Relaxed crystal structures

PdPt2Te6 (P-31m), relaxed in r2SCAN+rVV10:
{"group": "P-31m", "cell": {"a": 7.01, "c": 5.254}, "sites": [["Pd", "1a", 0, 0, 0], ["Pt", "2c", "1/3", "2/3", 0], ["Te", "6k", 0.3359, 0, 0.2595]]}

NbPdTe2 (P21/c), relaxed in r2SCAN+rVV10:
{"group": "P2_1/c", "cell": {"a": 8.364, "b": 6.389, "c": 8.36, "beta": 118.51}, "sites": [["Pd", "4e", 0.1292, 0.1443, 0.0591], ["Nb", "4e", 0.0224, 0.5199, 0.8093], ["Te", "4e", 0.2238, 0.7311, 0.1398], ["Te", "4e", 0.326, 0.2406, 0.4071]]}

Pd5Te8Se2 (Cm), relaxed in r2SCAN+rVV10:
{"group": "Cm", "cell": {"a": 34.579, "b": 3.996, "c": 5.109, "beta": 89.47}, "sites": [["Pd", "2a", 0, 0, 0], ["Pd", "2a", 0.1927, 0, 0.0252], ["Pd", "2a", 0.3973, 0, 0.0131], ["Pd", "2a", 0.597, 0, 0.006], ["Pd", "2a", 0.7945, 0, 0.0235], ["Te", "2a", 0.1292, 0, 0.7317], ["Te", "2a", 0.2595, 0, 0.2956], ["Te", "2a", 0.3297, 0, 0.7526], ["Te", "2a", 0.4653, 0, 0.2712], ["Te", "2a", 0.5327, 0, 0.7236], ["Te", "2a", 0.7275, 0, 0.7607], ["Te", "2a", 0.8622, 0, 0.2842], ["Te", "2a", 0.9323, 0, 0.7443], ["Se", "2a", 0.0645, 0, 0.249], ["Se", "2a", 0.66, 0, 0.2676]]}

NbPd2Te3 (P21/m), relaxed in r2SCAN+rVV10:
{"group": "P2_1/m", "cell": {"a": 7.653, "b": 3.798, "c": 10.478, "beta": 104.25}, "sites": [["Pd", "2e", 0.0598, 0.25, 0.4278], ["Pd", "2e", 0.6052, 0.25, 0.0893], ["Nb", "2e", 0.2117, 0.25, 0.7045], ["Te", "2e", 0.5729, 0.25, 0.8218], ["Te", "2e", 0.6975, 0.25, 0.4779], ["Te", "2e", 0.9626, 0.25, 0.1657]]}

PdTe2 (P-3m1), relaxed in rev-vdW-DF2:
{"group": "P-3m1", "cell": {"a": 4.074, "c": 5.16}, "sites": [["Pd", "1a", 0, 0, 0], ["Te", "2d", "1/3", "2/3", 0.267]]}
